Relaxed surfaces of Fe19Si12O48 (P-1)

Miller indices refer to the conventional cell with roughly a = 7.7 Å, b = 11.4 Å, c = 11.5 Å, alpha = 68.2°, beta = 74.6°, gamma = 81.7°. A slab's termination, or an adsorbate's site, needn't be the most stable one. Unless it was free, the lattice is the bulk crystal's, which may come from another functional.

A (1-10) slab with H added as an adsorbate (Fe38HO96Si24, net moment 3 μB), relaxed in r2SCAN+U with the first 48 atoms held:
159
Lattice="11.3326 0 0 5.1832 13.1306 0 0 0 25.6176" pbc="T T F"
O 13.719 10.772 5.866
O 11.63 3.936 6.01
O 4.801 6.358 5.995
Fe 12.814 9.016 5.999
O 6.819 2.26 6.109
O 9.703 8.26 6.104
O 7.623 12.634 6.094
O 14.351 8.21 6.77
O 11.499 10.204 6.893
Si 3.587 6.715 6.99
O 4.434 1.319 7.148
O 0.606 1.447 7.129
O 9.497 2.594 7.115
Si 11.111 2.826 7.057
O 2.362 5.643 7.121
O 7.436 7.006 7.145
Si 9.054 7.199 7.134
Si 12.777 11.27 7.103
Si 6.979 11.609 7.141
Si 5.613 2.434 7.151
O 9.806 5.776 7.224
O 7.716 10.16 7.224
O 5.357 11.495 7.185
O 12.22 12.777 7.16
Fe 2.532 1.015 7.26
Fe 8.039 1.386 7.271
O 5.023 3.933 7.274
Fe 11.776 5.36 7.258
Fe 6.017 5.706 7.278
Fe 9.659 9.797 7.285
Fe 15.3 10.1 7.252
O 11.336 3.799 8.444
O 4.44 6.421 8.435
O 13.705 10.864 8.391
Fe 3.478 4.355 8.49
O 9.272 8.197 8.522
O 7.244 12.581 8.539
Fe 5.56 0.015 8.601
O 6.498 1.996 8.553
Fe 9.234 4.322 8.603
Fe 7.129 8.711 8.614
Fe 16.465 13.101 8.597
O 9.037 0.454 8.802
O 2.571 2.4 8.836
O 7.077 4.827 8.84
O 5.028 9.164 8.815
O 9.747 11.098 8.824
O 11.758 6.618 8.873
O 4.131 0.506 9.971
O 11.065 1.487 9.97
O 8.706 2.882 9.963
O 6.614 7.249 9.963
O 6.936 10.387 10.048
O 15.83 11.603 9.961
O 11.849 11.963 10.007
Si 9.456 1.446 10.073
Si 3.55 1.997 10.096
O 4.66 3.228 10.13
Fe 12.241 3.151 10.138
O 2.262 4.963 10.061
Si 7.416 5.858 10.108
O 9.035 5.985 10.059
Si 12.855 6.418 10.062
Fe 10.273 7.492 10.104
Fe 4.592 7.573 10.122
O 11.349 9.275 10.132
Si 5.312 10.223 10.076
Si 10.751 10.777 10.108
Fe 13.833 11.904 10.05
Fe 6.685 3.164 10.175
O 13.959 7.614 10.153
Fe 8.169 11.892 10.191
O 8.92 0.5 11.299
O 6.878 4.9 11.321
O 4.804 9.239 11.282
O 9.662 11.008 11.318
O 2.639 2.323 11.429
O 11.854 6.72 11.364
Fe 12.823 8.785 11.444
Fe 3.501 4.299 11.672
O 13.688 10.763 11.688
O 6.661 2.074 11.784
O 4.479 6.363 11.766
O 9.443 8.175 11.758
O 7.4 12.605 11.812
O 11.526 3.86 11.853
Fe 8.163 1.201 12.927
Fe 9.625 9.921 12.935
Si 5.579 2.302 13
O 4.983 3.805 12.979
O 2.374 5.469 12.98
Fe 11.742 5.522 13.029
Fe 6.061 5.582 13.001
O 7.292 7.077 13.029
Si 8.909 7.24 12.99
Fe 4.079 9.945 12.988
O 11.663 9.854 12.986
Si 12.775 11.084 13.019
Si 6.858 11.654 13.033
O 4.478 1.12 13.118
Fe 2.49 1.182 13.064
O 9.39 2.712 13.085
Si 11.014 2.872 13.054
Si 3.475 6.666 13.064
O 14.062 8.117 13.072
O 7.601 10.22 13.128
O 5.249 11.618 13.143
O 12.203 12.578 13.148
O 11.826 1.49 13.164
O 9.737 5.868 13.18
O 9.185 8.326 14.219
O 6.597 1.981 14.274
O 11.309 3.921 14.321
O 4.571 6.466 14.251
O 13.757 10.679 14.28
O 7.287 12.632 14.31
Fe 9.21 4.4 14.529
Fe 7.089 8.774 14.488
Fe 10.772 13.063 14.513
Fe 16.38 13.12 14.524
O 9.09 0.509 14.583
O 7.051 4.88 14.59
Fe 12.834 8.718 14.623
O 9.839 11.081 14.567
O 2.623 2.21 14.733
O 5.001 9.296 14.679
O 11.916 6.624 14.782
Fe 6.679 3.276 15.81
Fe 10.189 7.453 15.835
Fe 8.301 11.682 15.838
Fe 13.799 12.071 15.845
O 10.974 1.592 15.949
O 8.609 2.919 15.909
Fe 12.375 2.975 15.872
O 6.541 7.313 15.888
Fe 4.595 7.733 15.857
O 11.348 9.154 15.873
O 4.1 0.285 15.962
Si 9.352 1.473 15.987
Si 3.555 1.795 16.014
Si 7.261 5.87 15.988
O 8.875 6.018 16.013
O 6.838 10.495 16.009
Si 10.733 10.644 15.967
O 15.727 11.643 15.991
O 11.895 11.779 15.967
Si 12.829 6.364 16.122
O 14.015 7.461 16.052
Si 5.226 10.269 16.066
O 4.855 2.833 16.203
O 2.019 4.869 16.386
O 8.711 0.443 17.03
O 6.545 4.824 16.996
O 9.525 10.808 17.009
Fe 3.596 4.062 17.089
O 4.719 9.158 17.118
O 2.638 2.328 17.255
O 11.7 6.731 17.296
H 11.959 7.23 18.074

A (1-10) slab with H added as an adsorbate (Fe38HO96Si24, net moment 3 μB), relaxed in r2SCAN+U with the first 48 atoms held:
159
Lattice="11.3326 0 0 5.1832 13.1306 0 0 0 25.6176" pbc="T T F"
O 13.719 10.772 5.866
O 11.63 3.936 6.01
O 4.801 6.358 5.995
Fe 12.814 9.016 5.999
O 6.819 2.26 6.109
O 9.703 8.26 6.104
O 7.623 12.634 6.094
O 14.351 8.21 6.77
O 11.499 10.204 6.893
Si 3.587 6.715 6.99
O 4.434 1.319 7.148
O 0.606 1.447 7.129
O 9.497 2.594 7.115
Si 11.111 2.826 7.057
O 2.362 5.643 7.121
O 7.436 7.006 7.145
Si 9.054 7.199 7.134
Si 12.777 11.27 7.103
Si 6.979 11.609 7.141
Si 5.613 2.434 7.151
O 9.806 5.776 7.224
O 7.716 10.16 7.224
O 5.357 11.495 7.185
O 12.22 12.777 7.16
Fe 2.532 1.015 7.26
Fe 8.039 1.386 7.271
O 5.023 3.933 7.274
Fe 11.776 5.36 7.258
Fe 6.017 5.706 7.278
Fe 9.659 9.797 7.285
Fe 15.3 10.1 7.252
O 11.336 3.799 8.444
O 4.44 6.421 8.435
O 13.705 10.864 8.391
Fe 3.478 4.355 8.49
O 9.272 8.197 8.522
O 7.244 12.581 8.539
Fe 5.56 0.015 8.601
O 6.498 1.996 8.553
Fe 9.234 4.322 8.603
Fe 7.129 8.711 8.614
Fe 16.465 13.101 8.597
O 9.037 0.454 8.802
O 2.571 2.4 8.836
O 7.077 4.827 8.84
O 5.028 9.164 8.815
O 9.747 11.098 8.824
O 11.758 6.618 8.873
O 4.135 0.506 9.967
O 11.064 1.497 9.965
O 8.706 2.882 9.96
O 2.246 4.953 10.048
O 6.616 7.251 9.962
O 6.937 10.379 10.045
O 15.832 11.605 9.955
O 11.852 11.956 10.014
Si 9.452 1.446 10.074
Si 3.552 1.994 10.095
Fe 12.246 3.136 10.128
O 4.659 3.227 10.128
Si 7.417 5.859 10.109
O 9.035 5.992 10.056
Si 12.852 6.415 10.059
Fe 10.266 7.498 10.123
Fe 4.594 7.569 10.117
O 11.343 9.272 10.133
Si 5.314 10.224 10.075
Si 10.747 10.775 10.115
Fe 13.834 11.905 10.05
Fe 6.686 3.167 10.18
O 13.959 7.609 10.151
Fe 8.174 11.884 10.188
O 8.921 0.497 11.298
O 6.886 4.906 11.326
O 4.8 9.244 11.285
O 9.664 11.002 11.33
O 2.616 2.327 11.407
O 11.845 6.73 11.353
Fe 12.82 8.783 11.438
Fe 3.508 4.298 11.664
O 4.494 6.364 11.741
O 13.713 10.761 11.698
O 6.657 2.07 11.777
O 11.507 3.861 11.811
O 9.443 8.184 11.797
O 7.393 12.594 11.784
Fe 8.154 1.203 12.929
O 2.379 5.475 12.921
Si 5.567 2.296 12.991
Si 10.996 2.885 13.022
O 4.982 3.802 12.964
Fe 11.738 5.533 13.012
Fe 6.062 5.585 13.01
Si 3.483 6.666 13.035
Si 8.915 7.237 13.025
O 14.1 8.135 13.038
Fe 9.637 9.927 12.973
O 11.673 9.856 12.977
Fe 4.077 9.953 12.988
Si 12.78 11.084 13.021
Si 6.858 11.655 13.016
O 4.463 1.116 13.081
Fe 2.468 1.192 13.061
O 11.802 1.5 13.123
O 9.373 2.72 13.064
O 7.295 7.096 13.079
O 5.241 11.572 13.092
O 9.718 5.846 13.159
O 7.637 10.241 13.164
O 12.197 12.571 13.152
O 4.571 6.456 14.223
O 6.579 1.971 14.269
O 11.302 3.932 14.285
O 9.252 8.274 14.287
O 13.779 10.678 14.267
O 7.185 12.7 14.259
Fe 9.196 4.394 14.52
Fe 7.107 8.768 14.536
Fe 10.753 13.058 14.508
Fe 16.377 13.128 14.496
O 9.098 0.51 14.572
O 7.028 4.865 14.593
O 11.952 6.667 14.648
Fe 12.863 8.681 14.619
O 4.977 9.274 14.643
O 2.628 2.22 14.718
O 9.858 11.046 14.653
Fe 6.67 3.269 15.814
Fe 8.187 11.774 15.835
Fe 13.855 12.07 15.844
O 4.144 0.308 15.941
O 10.988 1.603 15.913
O 8.608 2.914 15.892
Fe 12.378 2.997 15.85
O 6.491 7.282 15.902
Fe 10.287 7.359 15.87
Fe 4.543 7.711 15.853
O 11.391 9.153 15.855
Si 10.822 10.642 15.943
Si 9.368 1.479 15.975
Si 3.563 1.804 16.001
Si 7.244 5.86 15.99
O 8.854 6.03 15.967
O 13.986 7.417 16.009
Si 5.239 10.235 16.041
O 6.854 10.396 15.988
O 15.783 11.639 15.956
O 11.948 11.791 16.008
Si 12.743 6.351 16.115
O 4.838 2.871 16.196
O 2 4.853 16.31
O 8.761 0.443 17.032
O 6.585 4.796 17.013
Fe 3.543 4.072 17.086
O 11.548 6.681 17.123
O 4.676 9.151 17.089
O 2.629 2.303 17.243
O 9.703 10.779 17.164
H 9.986 11.047 18.041

A (1-10) slab with H added as an adsorbate (Fe38HO96Si24, net moment 5 μB), relaxed in r2SCAN+U with the first 48 atoms held:
159
Lattice="11.3326 0 0 5.1832 13.1306 0 0 0 25.6176" pbc="T T F"
O 13.719 10.772 5.866
O 11.63 3.936 6.01
O 4.801 6.358 5.995
Fe 12.814 9.016 5.999
O 6.819 2.26 6.109
O 9.703 8.26 6.104
O 7.623 12.634 6.094
O 14.351 8.21 6.77
O 11.499 10.204 6.893
Si 3.587 6.715 6.99
O 4.434 1.319 7.148
O 0.606 1.447 7.129
O 9.497 2.594 7.115
Si 11.111 2.826 7.057
O 2.362 5.643 7.121
O 7.436 7.006 7.145
Si 9.054 7.199 7.134
Si 12.777 11.27 7.103
Si 6.979 11.609 7.141
Si 5.613 2.434 7.151
O 9.806 5.776 7.224
O 7.716 10.16 7.224
O 5.357 11.495 7.185
O 12.22 12.777 7.16
Fe 2.532 1.015 7.26
Fe 8.039 1.386 7.271
O 5.023 3.933 7.274
Fe 11.776 5.36 7.258
Fe 6.017 5.706 7.278
Fe 9.659 9.797 7.285
Fe 15.3 10.1 7.252
O 11.336 3.799 8.444
O 4.44 6.421 8.435
O 13.705 10.864 8.391
Fe 3.478 4.355 8.49
O 9.272 8.197 8.522
O 7.244 12.581 8.539
Fe 5.56 0.015 8.601
O 6.498 1.996 8.553
Fe 9.234 4.322 8.603
Fe 7.129 8.711 8.614
Fe 16.465 13.101 8.597
O 9.037 0.454 8.802
O 2.571 2.4 8.836
O 7.077 4.827 8.84
O 5.028 9.164 8.815
O 9.747 11.098 8.824
O 11.758 6.618 8.873
O 4.131 0.508 9.969
O 11.063 1.489 9.97
O 8.709 2.882 9.958
O 6.615 7.249 9.966
O 6.94 10.384 10.047
O 15.834 11.603 9.961
O 11.851 11.956 10.006
Si 9.452 1.444 10.074
Si 3.551 1.999 10.096
Fe 12.247 3.138 10.126
O 4.657 3.233 10.131
O 2.257 4.955 10.059
Si 7.414 5.856 10.115
O 9.034 5.989 10.06
Si 12.854 6.411 10.06
Fe 10.269 7.491 10.111
Fe 4.597 7.568 10.127
O 11.341 9.268 10.135
Si 5.315 10.222 10.075
Si 10.751 10.774 10.106
Fe 13.836 11.905 10.051
Fe 6.687 3.169 10.171
O 13.962 7.604 10.156
Fe 8.171 11.891 10.188
O 8.916 0.489 11.291
O 6.884 4.912 11.34
O 4.811 9.236 11.281
O 9.664 11.001 11.32
O 2.624 2.331 11.416
O 11.846 6.717 11.356
Fe 12.826 8.777 11.438
Fe 3.513 4.297 11.68
O 13.698 10.746 11.683
O 6.654 2.069 11.75
O 11.513 3.853 11.821
O 4.489 6.357 11.774
O 9.438 8.171 11.792
O 7.405 12.592 11.809
Fe 8.142 1.183 12.925
Fe 9.645 9.92 12.934
Si 5.584 2.283 12.981
O 9.376 2.7 13.045
Si 10.998 2.863 13.02
O 5.008 3.798 12.987
O 2.373 5.466 12.968
Fe 11.733 5.51 13.002
Fe 6.056 5.568 13.047
Si 8.908 7.227 13.017
O 11.668 9.842 12.978
Fe 4.079 9.945 12.982
Si 12.778 11.073 13.008
Si 6.871 11.645 13.032
O 4.457 1.123 13.066
Fe 2.486 1.192 13.059
O 11.82 1.487 13.139
Si 3.474 6.664 13.062
O 7.291 7.084 13.089
O 14.073 8.12 13.059
O 7.62 10.21 13.146
O 5.262 11.6 13.136
O 12.191 12.556 13.115
O 9.705 5.834 13.171
O 6.595 1.876 14.224
O 11.289 3.921 14.283
O 4.567 6.472 14.256
O 9.249 8.274 14.275
O 13.756 10.684 14.276
O 7.285 12.637 14.305
Fe 9.174 4.367 14.502
Fe 7.088 8.785 14.505
Fe 10.765 13.073 14.485
Fe 16.376 13.115 14.509
O 9.092 0.507 14.568
Fe 12.855 8.729 14.621
O 9.831 11.097 14.554
O 2.626 2.235 14.712
O 6.992 4.918 14.724
O 11.893 6.68 14.681
O 4.987 9.299 14.673
Fe 12.344 2.977 15.831
Fe 10.325 7.433 15.837
O 11.327 9.187 15.839
Fe 8.291 11.718 15.833
Fe 13.794 12.09 15.845
O 4.111 0.328 15.941
O 10.991 1.562 15.92
O 8.671 2.953 15.882
Fe 6.669 3.127 15.854
O 6.519 7.347 15.919
Fe 4.536 7.745 15.853
Si 9.366 1.49 15.962
Si 3.54 1.831 16.014
Si 7.316 5.955 15.973
O 8.917 6.118 16.007
O 13.967 7.439 16.01
O 6.83 10.505 15.999
Si 10.722 10.678 15.958
O 15.718 11.648 15.988
O 11.893 11.798 15.962
Si 12.723 6.385 16.135
Si 5.216 10.274 16.06
O 4.782 2.928 16.27
O 13.252 4.876 16.355
O 8.705 0.477 17.013
O 9.512 10.844 16.998
Fe 3.426 4.049 17.128
O 11.527 6.769 17.136
O 4.698 9.164 17.109
O 2.553 2.281 17.24
O 6.753 5.012 17.237
H 7.229 5.057 18.072

A (1-10) slab with H added as an adsorbate (Fe38HO96Si24, net moment 5 μB), relaxed in r2SCAN+U with the first 48 atoms held:
159
Lattice="11.3326 0 0 5.1832 13.1306 0 0 0 25.6176" pbc="T T F"
O 13.719 10.772 5.866
O 11.63 3.936 6.01
O 4.801 6.358 5.995
Fe 12.814 9.016 5.999
O 6.819 2.26 6.109
O 9.703 8.26 6.104
O 7.623 12.634 6.094
O 14.351 8.21 6.77
O 11.499 10.204 6.893
Si 3.587 6.715 6.99
O 4.434 1.319 7.148
O 0.606 1.447 7.129
O 9.497 2.594 7.115
Si 11.111 2.826 7.057
O 2.362 5.643 7.121
O 7.436 7.006 7.145
Si 9.054 7.199 7.134
Si 12.777 11.27 7.103
Si 6.979 11.609 7.141
Si 5.613 2.434 7.151
O 9.806 5.776 7.224
O 7.716 10.16 7.224
O 5.357 11.495 7.185
O 12.22 12.777 7.16
Fe 2.532 1.015 7.26
Fe 8.039 1.386 7.271
O 5.023 3.933 7.274
Fe 11.776 5.36 7.258
Fe 6.017 5.706 7.278
Fe 9.659 9.797 7.285
Fe 15.3 10.1 7.252
O 11.336 3.799 8.444
O 4.44 6.421 8.435
O 13.705 10.864 8.391
Fe 3.478 4.355 8.49
O 9.272 8.197 8.522
O 7.244 12.581 8.539
Fe 5.56 0.015 8.601
O 6.498 1.996 8.553
Fe 9.234 4.322 8.603
Fe 7.129 8.711 8.614
Fe 16.465 13.101 8.597
O 9.037 0.454 8.802
O 2.571 2.4 8.836
O 7.077 4.827 8.84
O 5.028 9.164 8.815
O 9.747 11.098 8.824
O 11.758 6.618 8.873
O 4.131 0.502 9.971
O 11.065 1.484 9.97
O 8.706 2.881 9.962
O 6.617 7.251 9.961
O 15.832 11.603 9.961
O 11.849 11.961 10.01
Si 9.456 1.445 10.071
Si 3.553 1.994 10.094
Fe 12.247 3.145 10.127
O 4.663 3.224 10.127
O 2.262 4.966 10.055
Si 7.416 5.859 10.109
O 9.035 5.991 10.059
Si 12.856 6.421 10.057
Fe 10.271 7.495 10.109
Fe 4.592 7.573 10.119
O 13.954 7.622 10.148
O 11.344 9.273 10.138
Si 5.312 10.221 10.08
O 6.937 10.384 10.052
Si 10.75 10.776 10.11
Fe 13.836 11.901 10.052
Fe 6.687 3.166 10.176
Fe 8.169 11.888 10.191
O 8.92 0.495 11.295
O 6.88 4.905 11.324
O 4.807 9.238 11.288
O 9.662 11.001 11.324
O 2.642 2.317 11.428
O 11.847 6.726 11.354
Fe 12.829 8.79 11.448
Fe 3.505 4.295 11.665
O 4.473 6.357 11.738
O 13.692 10.761 11.689
O 6.666 2.075 11.787
O 11.522 3.85 11.83
O 9.441 8.18 11.783
O 7.416 12.584 11.826
Fe 8.162 1.199 12.918
Fe 9.644 9.917 12.941
Si 5.584 2.305 13.004
Si 11.016 2.866 13.033
O 4.987 3.805 12.972
O 2.362 5.465 12.954
Fe 11.73 5.518 12.995
Fe 6.056 5.581 13.008
Si 3.471 6.655 13.039
O 7.286 7.092 13.045
Si 8.904 7.225 12.998
Fe 4.108 9.913 13.024
O 11.668 9.86 12.991
Si 12.785 11.085 13.021
O 4.486 1.12 13.114
Fe 2.499 1.183 13.065
O 9.392 2.702 13.061
O 9.708 5.835 13.141
O 14.081 8.115 13.069
Si 6.882 11.641 13.053
O 11.832 1.486 13.152
O 7.625 10.204 13.182
O 5.273 11.599 13.168
O 12.21 12.578 13.153
O 4.574 6.406 14.208
O 6.595 1.991 14.284
O 11.299 3.922 14.296
O 9.251 8.256 14.265
O 13.763 10.684 14.287
O 7.301 12.64 14.32
Fe 11.197 0.002 14.509
Fe 9.204 4.379 14.496
Fe 7.072 8.74 14.522
Fe 10.782 13.077 14.513
O 9.093 0.515 14.575
O 7.062 4.899 14.596
Fe 12.867 8.723 14.647
O 9.835 11.099 14.569
O 2.623 2.228 14.722
O 11.873 6.663 14.691
O 5.017 9.301 14.75
Fe 6.684 3.306 15.822
Fe 10.299 7.382 15.825
O 11.301 9.156 15.847
Fe 13.789 12.087 15.835
O 10.978 1.594 15.936
O 8.621 2.932 15.893
Fe 12.362 2.997 15.866
O 6.59 7.345 15.917
Fe 4.521 7.523 15.856
Fe 8.318 11.738 15.85
O 4.123 0.335 15.964
Si 9.356 1.483 15.976
Si 3.561 1.842 16.008
Si 7.293 5.9 15.987
O 8.914 6.054 15.964
Si 5.257 10.319 16.019
Si 10.721 10.655 15.969
O 15.715 11.66 15.996
O 11.898 11.773 15.972
O 13.91 7.459 16.053
O 6.852 10.55 16.086
O 4.842 2.906 16.194
Si 12.704 6.377 16.152
O 1.946 4.88 16.354
O 8.707 0.457 17.021
O 6.639 4.835 17.014
O 9.526 10.847 17.02
Fe 3.538 4.123 17.055
O 11.48 6.722 17.138
O 2.633 2.357 17.246
O 4.746 9.285 17.232
H 5.157 9.328 18.099

A (1-10) slab with H added as an adsorbate (Fe38HO96Si24, net moment 3 μB), relaxed in r2SCAN+U with the first 48 atoms held:
159
Lattice="11.3326 0 0 5.1832 13.1306 0 0 0 25.6176" pbc="T T F"
O 13.719 10.772 5.866
O 11.63 3.936 6.01
O 4.801 6.358 5.995
Fe 12.814 9.016 5.999
O 6.819 2.26 6.109
O 9.703 8.26 6.104
O 7.623 12.634 6.094
O 14.351 8.21 6.77
O 11.499 10.204 6.893
Si 3.587 6.715 6.99
O 4.434 1.319 7.148
O 0.606 1.447 7.129
O 9.497 2.594 7.115
Si 11.111 2.826 7.057
O 2.362 5.643 7.121
O 7.436 7.006 7.145
Si 9.054 7.199 7.134
Si 12.777 11.27 7.103
Si 6.979 11.609 7.141
Si 5.613 2.434 7.151
O 9.806 5.776 7.224
O 7.716 10.16 7.224
O 5.357 11.495 7.185
O 12.22 12.777 7.16
Fe 2.532 1.015 7.26
Fe 8.039 1.386 7.271
O 5.023 3.933 7.274
Fe 11.776 5.36 7.258
Fe 6.017 5.706 7.278
Fe 9.659 9.797 7.285
Fe 15.3 10.1 7.252
O 11.336 3.799 8.444
O 4.44 6.421 8.435
O 13.705 10.864 8.391
Fe 3.478 4.355 8.49
O 9.272 8.197 8.522
O 7.244 12.581 8.539
Fe 5.56 0.015 8.601
O 6.498 1.996 8.553
Fe 9.234 4.322 8.603
Fe 7.129 8.711 8.614
Fe 16.465 13.101 8.597
O 9.037 0.454 8.802
O 2.571 2.4 8.836
O 7.077 4.827 8.84
O 5.028 9.164 8.815
O 9.747 11.098 8.824
O 11.758 6.618 8.873
O 4.131 0.506 9.971
O 11.064 1.487 9.971
O 8.706 2.881 9.963
O 6.614 7.249 9.963
O 6.936 10.387 10.048
O 15.83 11.603 9.961
Fe 13.833 11.904 10.049
O 11.85 11.963 10.006
Si 9.456 1.446 10.073
Si 3.55 1.996 10.096
O 4.661 3.226 10.13
Fe 12.241 3.15 10.138
O 2.262 4.963 10.061
Si 7.416 5.858 10.108
O 9.035 5.985 10.059
Si 12.855 6.418 10.062
Fe 10.273 7.492 10.104
Fe 4.592 7.573 10.122
O 11.349 9.276 10.133
Si 5.312 10.223 10.076
Si 10.751 10.777 10.107
Fe 6.685 3.164 10.176
O 13.959 7.614 10.152
Fe 8.169 11.892 10.191
O 8.919 0.5 11.299
O 6.877 4.9 11.321
O 4.804 9.238 11.282
O 9.663 11.008 11.318
O 2.638 2.323 11.428
O 11.855 6.72 11.363
Fe 12.824 8.785 11.443
Fe 3.501 4.299 11.671
O 13.687 10.763 11.686
O 6.661 2.076 11.787
O 4.479 6.363 11.765
O 9.443 8.176 11.757
O 7.399 12.605 11.811
O 11.523 3.859 11.851
Fe 8.161 1.199 12.926
Fe 9.625 9.921 12.934
Si 5.576 2.303 13.001
O 4.981 3.806 12.979
O 2.375 5.468 12.98
Fe 11.742 5.522 13.029
Fe 6.06 5.582 13.001
O 7.292 7.077 13.028
Si 8.909 7.24 12.988
Fe 4.08 9.944 12.987
O 11.664 9.853 12.986
Si 12.775 11.084 13.018
Si 6.858 11.654 13.032
O 4.476 1.12 13.114
Fe 2.489 1.183 13.062
O 9.388 2.712 13.086
Si 11.012 2.872 13.052
Si 3.475 6.666 13.063
O 14.063 8.117 13.071
O 7.601 10.22 13.127
O 5.249 11.618 13.141
O 12.202 12.578 13.146
O 11.825 1.489 13.164
O 9.737 5.868 13.18
O 4.573 6.466 14.249
O 9.187 8.325 14.218
O 6.589 1.981 14.279
O 11.308 3.921 14.32
O 13.758 10.679 14.278
O 7.287 12.632 14.31
Fe 9.206 4.395 14.524
Fe 7.09 8.774 14.487
Fe 10.772 13.064 14.511
Fe 16.376 13.119 14.522
O 9.086 0.507 14.581
O 7.05 4.879 14.589
Fe 12.834 8.719 14.621
O 9.839 11.079 14.566
O 2.622 2.212 14.731
O 5.003 9.295 14.677
O 11.914 6.622 14.781
Fe 6.674 3.277 15.815
Fe 10.191 7.449 15.829
Fe 8.301 11.684 15.837
Fe 13.799 12.069 15.845
O 10.969 1.591 15.947
O 8.604 2.916 15.907
Fe 12.369 2.972 15.869
O 6.545 7.311 15.886
Fe 4.6 7.731 15.856
O 11.349 9.154 15.878
O 4.103 0.288 15.958
Si 9.348 1.471 15.986
Si 3.552 1.795 16.013
Si 7.267 5.869 15.987
O 8.88 6.017 16.005
O 14.018 7.46 16.045
O 6.839 10.496 16.008
Si 10.732 10.645 15.967
O 15.727 11.642 15.989
O 11.895 11.778 15.967
Si 12.828 6.369 16.123
Si 5.227 10.268 16.064
O 4.846 2.841 16.212
O 2.002 4.868 16.39
O 8.709 0.44 17.03
O 6.558 4.824 16.999
O 9.525 10.811 17.01
Fe 3.572 4.055 17.1
O 4.719 9.157 17.116
O 2.627 2.316 17.254
O 11.721 6.755 17.313
H 11.974 7.409 17.969

A (1-10) slab with H added as an adsorbate (Fe38HO96Si24, net moment 5 μB), relaxed in r2SCAN+U with the first 48 atoms held:
159
Lattice="11.3326 0 0 5.1832 13.1306 0 0 0 25.6176" pbc="T T F"
O 13.719 10.772 5.866
O 11.63 3.936 6.01
O 4.801 6.358 5.995
Fe 12.814 9.016 5.999
O 6.819 2.26 6.109
O 9.703 8.26 6.104
O 7.623 12.634 6.094
O 14.351 8.21 6.77
O 11.499 10.204 6.893
Si 3.587 6.715 6.99
O 4.434 1.319 7.148
O 0.606 1.447 7.129
O 9.497 2.594 7.115
Si 11.111 2.826 7.057
O 2.362 5.643 7.121
O 7.436 7.006 7.145
Si 9.054 7.199 7.134
Si 12.777 11.27 7.103
Si 6.979 11.609 7.141
Si 5.613 2.434 7.151
O 9.806 5.776 7.224
O 7.716 10.16 7.224
O 5.357 11.495 7.185
O 12.22 12.777 7.16
Fe 2.532 1.015 7.26
Fe 8.039 1.386 7.271
O 5.023 3.933 7.274
Fe 11.776 5.36 7.258
Fe 6.017 5.706 7.278
Fe 9.659 9.797 7.285
Fe 15.3 10.1 7.252
O 11.336 3.799 8.444
O 4.44 6.421 8.435
O 13.705 10.864 8.391
Fe 3.478 4.355 8.49
O 9.272 8.197 8.522
O 7.244 12.581 8.539
Fe 5.56 0.015 8.601
O 6.498 1.996 8.553
Fe 9.234 4.322 8.603
Fe 7.129 8.711 8.614
Fe 16.465 13.101 8.597
O 9.037 0.454 8.802
O 2.571 2.4 8.836
O 7.077 4.827 8.84
O 5.028 9.164 8.815
O 9.747 11.098 8.824
O 11.758 6.618 8.873
O 4.13 0.501 9.971
O 11.066 1.485 9.969
O 8.707 2.881 9.962
O 6.617 7.252 9.961
O 15.833 11.602 9.963
O 11.849 11.96 10.011
Si 9.457 1.445 10.071
Si 3.553 1.993 10.094
Fe 12.248 3.145 10.126
O 4.663 3.223 10.125
O 2.261 4.966 10.053
Si 7.417 5.859 10.108
O 9.036 5.993 10.06
Si 12.857 6.422 10.057
Fe 10.272 7.498 10.111
Fe 4.591 7.572 10.119
O 13.953 7.623 10.148
O 11.345 9.273 10.14
Si 5.311 10.219 10.082
O 6.937 10.384 10.053
Si 10.75 10.775 10.11
Fe 13.837 11.9 10.053
Fe 6.687 3.166 10.177
Fe 8.167 11.887 10.191
O 8.923 0.495 11.296
O 6.884 4.902 11.322
O 4.808 9.238 11.292
O 9.661 11 11.324
O 2.641 2.316 11.426
O 11.848 6.729 11.354
Fe 12.834 8.788 11.451
Fe 3.502 4.294 11.661
O 4.468 6.353 11.723
O 13.697 10.761 11.692
O 6.665 2.068 11.784
O 11.522 3.854 11.828
O 9.443 8.185 11.789
O 7.409 12.583 11.825
Fe 8.163 1.2 12.918
O 2.358 5.466 12.945
Fe 9.646 9.92 12.941
Si 5.582 2.299 12.999
Si 11.015 2.87 13.032
O 4.983 3.796 12.963
Fe 11.734 5.521 12.993
Fe 6.052 5.577 13.005
Si 3.48 6.644 13.039
O 7.284 7.099 13.049
Si 8.901 7.231 13.003
Fe 4.11 9.909 13.035
O 11.672 9.861 12.989
Si 12.789 11.087 13.021
O 4.483 1.114 13.115
Fe 2.497 1.185 13.064
O 9.392 2.706 13.059
O 9.709 5.843 13.147
O 14.095 8.11 13.074
Si 6.876 11.643 13.055
O 11.831 1.489 13.151
O 7.617 10.204 13.183
O 5.268 11.6 13.177
O 12.213 12.58 13.153
O 4.586 6.358 14.192
O 6.592 1.991 14.282
O 11.3 3.927 14.294
O 9.243 8.263 14.273
O 13.764 10.691 14.291
O 7.301 12.644 14.318
Fe 11.196 0.009 14.513
Fe 9.205 4.386 14.496
Fe 7.062 8.754 14.519
Fe 10.78 13.078 14.51
O 9.092 0.523 14.578
O 7.07 4.898 14.593
Fe 12.872 8.728 14.639
O 9.834 11.102 14.564
O 2.622 2.229 14.72
O 11.883 6.669 14.689
O 4.971 9.314 14.804
Fe 6.68 3.305 15.815
Fe 10.303 7.388 15.824
O 11.306 9.163 15.837
Fe 8.317 11.737 15.847
Fe 13.785 12.099 15.839
O 10.976 1.605 15.939
O 8.619 2.943 15.892
Fe 12.363 3.007 15.863
O 6.553 7.336 15.902
Fe 4.528 7.562 15.861
O 4.117 0.333 15.966
Si 9.355 1.495 15.979
Si 3.557 1.841 16.008
Si 7.283 5.902 15.98
O 8.904 6.073 15.973
O 13.929 7.476 16.048
Si 10.722 10.66 15.964
O 15.715 11.686 16.015
O 11.893 11.782 15.972
Si 12.72 6.392 16.147
Si 5.248 10.34 16.062
O 6.848 10.557 16.083
O 4.84 2.904 16.194
O 1.962 4.894 16.352
O 8.699 0.473 17.023
O 6.621 4.843 17.007
O 9.524 10.843 17.014
Fe 3.542 4.122 17.057
O 11.494 6.735 17.133
O 2.629 2.361 17.244
O 4.759 9.338 17.3
H 5.184 9.392 18.159
